Relaxed structures from a DFT study of gaseous Rh(NH2)(OAc)2; name: bis(acetato)(amido)rhodium

They can include metastable forms and fragments. An ion may have rearranged or come apart. Learned potentials proposed many of the starting structures.

The neutral form of Rh(NH2)(OAc)2 (4 C, 8 H, 1 N, 4 O and 1 Rh atoms, singlet), relaxed in ωB97X-D3(BJ):
18
pbc="F F F"
Rh 0.181 -0.887 -0.158
N 0.53 -2.656 -0.458
H 0.011 -3.226 -1.115
H 1.269 -3.17 0.008
O 1.079 -0.831 1.704
C 0.213 0.012 2.11
C 0.257 0.562 3.503
O -0.686 0.353 1.28
H 0.057 -0.254 4.215
H -0.49 1.354 3.628
H 1.265 0.948 3.711
O 0.455 0.96 -1.081
C -0.315 0.598 -2.027
C -0.681 1.529 -3.142
O -0.785 -0.584 -1.963
H -1.598 2.067 -2.855
H -0.883 0.962 -4.06
H 0.12 2.263 -3.301

The cation of Rh(NH2)(OAc)2 (4 C, 8 H, 1 N, 4 O and 1 Rh atoms, charge +1, doublet), relaxed in ωB97X-D3(BJ):
18
pbc="F F F"
Rh 0.044 -0.041 0.056
N -0.926 0.867 -1.195
H -0.493 1.582 -1.776
H -1.916 0.674 -1.332
O 1.691 1.063 -0.362
C 1.453 1.833 0.635
C 2.367 2.915 1.072
O 0.356 1.553 1.245
H 3.021 2.51 1.862
H 1.791 3.747 1.498
H 2.993 3.246 0.233
O -0.07 -1.82 -0.877
C -1.138 -2.127 -0.231
C -1.795 -3.452 -0.333
O -1.558 -1.185 0.532
H -1.663 -3.862 -1.343
H -2.856 -3.372 -0.064
H -1.301 -4.131 0.382

The anion of Rh(NH2)(OAc)2 (4 C, 8 H, 1 N, 4 O and 1 Rh atoms, charge -1, doublet), relaxed in ωB97X-D3(BJ):
18
pbc="F F F"
Rh 0.526 0.531 -0.684
N 1.058 0.745 -2.477
H 0.542 1.379 -3.074
H 2.008 0.595 -2.789
O 2.125 -0.577 0.225
C 1.502 -0.59 1.327
C 2.113 -1.26 2.539
O 0.366 -0.032 1.428
H 1.384 -1.953 2.983
H 2.345 -0.492 3.293
H 3.031 -1.797 2.266
O -3.286 1.981 -1.366
C -2.316 1.285 -1.051
C -2.546 -0.11 -0.462
O -1.087 1.662 -1.193
H -3.623 -0.295 -0.341
H -2.033 -0.205 0.508
H -2.11 -0.867 -1.132

The neutral form of Rh(NH2)(OAc) (2 C, 5 H, 1 N, 2 O and 1 Rh atoms, doublet), relaxed in ωB97X-D3(BJ):
11
pbc="F F F"
Rh 0.881 -1.144 0.419
N 2.352 -2.143 0.973
H 3.07 -2.499 0.353
H 2.677 -2.203 1.932
O -1.108 -0.659 -0.172
C -0.76 0.546 -0.307
C -1.721 1.617 -0.72
O 0.458 0.823 -0.056
H -1.247 2.276 -1.448
H -1.977 2.214 0.158
H -2.625 1.172 -1.131

The cation of Rh(NH2)(OAc) (2 C, 5 H, 1 N, 2 O and 1 Rh atoms, charge +1, triplet), relaxed in ωB97X-D3(BJ):
11
pbc="F F F"
Rh 0.089 -0.931 1.366
N 1.193 -2.494 1.347
H 1.286 -3.185 2.092
H 1.771 -2.737 0.545
O 0.348 -0.192 -0.433
C -0.456 0.798 -0.198
C -0.757 1.815 -1.226
O -0.95 0.782 0.972
H -1.183 2.7 -0.756
H 0.146 2.056 -1.787
H -1.486 1.389 -1.922

The anion of Rh(NH2)(OAc) (2 C, 5 H, 1 N, 2 O and 1 Rh atoms, charge -1, triplet), relaxed in ωB97X-D3(BJ):
11
pbc="F F F"
Rh 1.115 -1.218 0.522
N 2.789 -2.242 0.424
H 3.515 -2.101 -0.264
H 3.064 -2.992 1.042
O -0.688 -0.127 0.643
C -0.761 0.76 -0.278
C -2.044 1.592 -0.251
O 0.093 0.976 -1.144
H -2.035 2.341 -1.044
H -2.14 2.08 0.723
H -2.906 0.932 -0.372
